Relaxed structures: In0.125Ga0.875As0.8125P0.1875/In0.4375Al0.3125Ga0.25As0.3125P0.6875 on GaAs(001)

Each layer is strained to the substrate's lattice, and an alloy is one quasirandom cell.

Bulk In0.4375Al0.3125Ga0.25As0.3125P0.6875, strained in its (001) plane (5 Al, 5 As, 4 Ga, 7 In and 11 P atoms), relaxed in r2SCAN+rVV10:
32
Lattice="7.9917 0 0 0 7.9917 0 0 0 11.4884" pbc="T T T"
In 4.115 4.018 0.702
In 7.887 4.02 0.705
In 4.044 7.975 0.742
Ga 7.936 7.965 0.744
P 1.888 7.976 2.059
As 2.007 4.004 2.173
P 6.1 0.002 2.266
P 6.001 3.998 2.386
Al 6.029 1.973 3.639
In 1.959 1.912 3.67
Ga 6.032 6.024 3.658
In 1.964 6.073 3.691
P 4.113 1.878 5.016
P 4.106 6.104 5.039
P 7.868 1.991 5.132
P 7.885 5.998 5.152
Al 4.097 0.003 6.442
In 4.013 3.984 6.443
Al 7.978 3.987 6.447
Al 7.899 0.004 6.451
As 2.002 0.073 7.727
P 1.888 3.92 7.843
P 5.998 7.978 7.872
As 6.104 4.016 7.988
Ga 6.021 1.919 9.246
Al 1.957 2.001 9.224
In 1.962 5.993 9.315
Ga 6.024 6.082 9.318
As 3.997 1.99 10.58
As 7.975 1.884 10.698
P 4.108 6.009 10.665
P 7.874 6.111 10.78

A superlattice of the two layers (6 Al, 25 As, 26 Ga, 16 In and 23 P atoms), relaxed in r2SCAN:
96
Lattice="7.9917 0 0 0 7.9917 0 0 0 34.2612" pbc="T T T"
Ga 4.016 4.014 0.675
Ga 7.973 4.033 0.712
Ga 3.987 7.973 0.749
In 0.029 7.97 0.776
As 2.014 4.009 2.108
As 5.981 4.104 2.116
As 5.896 7.892 2.208
P 2.113 7.981 2.203
Ga 2.035 1.972 3.518
In 5.986 2.021 3.622
Ga 2.064 6.02 3.558
Ga 5.929 5.985 3.661
As 0.132 1.984 5.044
As 0.027 6.007 4.967
P 3.967 5.995 4.999
As 3.883 1.996 5.079
Ga 0.036 4.013 6.391
Ga 3.961 4.057 6.36
Ga 3.932 7.932 6.406
Ga 0.067 7.973 6.439
As 5.972 4.003 7.75
As 2.019 4.018 7.792
P 2.009 7.973 7.806
As 5.984 7.985 7.776
Ga 2.019 1.968 9.136
Ga 2.011 6.029 9.145
Ga 5.961 2.006 9.181
Ga 5.967 5.986 9.189
As 0.013 2.073 10.526
As 0.022 5.927 10.507
As 3.969 1.988 10.622
As 3.955 6.005 10.603
Ga 0.038 4.021 11.989
Ga 3.954 4.009 12.02
Ga 3.923 7.98 12.046
In 0.072 7.979 12.054
As 6.006 4.096 13.352
As 5.894 7.897 13.42
As 1.982 3.996 13.496
P 2.1 7.986 13.554
Ga 2.006 1.95 14.897
In 6.003 2.009 14.867
Ga 2.051 6.032 14.914
Ga 5.948 5.994 14.885
P 4.023 5.983 16.24
As 7.971 6.084 16.278
As 0.079 1.89 16.393
As 3.926 2.008 16.355
In 7.947 4.021 17.852
In 4.063 4.068 17.871
In 4.039 7.921 17.866
Ga 7.966 7.949 17.867
P 1.898 7.946 19.205
As 2.005 4.021 19.381
P 6.11 7.971 19.367
P 6.01 4.008 19.481
Al 6.028 1.97 20.731
In 1.968 1.892 20.803
Ga 6.04 6.015 20.776
In 1.961 6.086 20.872
P 4.128 1.874 22.128
P 7.861 1.987 22.235
P 4.123 6.102 22.168
P 7.87 5.997 22.288
Al 4.106 0.004 23.554
Al 7.895 0.009 23.558
In 4.019 3.978 23.56
Al 7.974 3.978 23.557
As 1.999 0.074 24.823
P 1.885 3.92 24.948
P 6.004 7.979 24.972
As 6.109 4.016 25.1
Ga 6.025 1.912 26.335
Al 1.946 1.998 26.318
In 1.95 5.999 26.418
Ga 6.026 6.094 26.418
As 3.997 1.972 27.645
P 4.107 6.026 27.747
As 7.966 1.873 27.796
P 7.864 6.121 27.891
In 4.133 4.007 29.22
In 7.856 4.011 29.274
In 4.038 7.986 29.32
Ga 7.927 7.972 29.356
P 1.896 0.005 30.652
As 2.021 3.988 30.652
P 6.071 0.013 30.874
P 5.964 3.986 30.952
In 1.993 1.967 32.224
In 2.003 6.022 32.184
Ga 5.988 6.007 32.224
Al 5.992 1.988 32.251
P 7.897 2.084 33.643
P 7.915 5.92 33.58
P 4.068 6.025 33.636
P 4.082 1.966 33.676
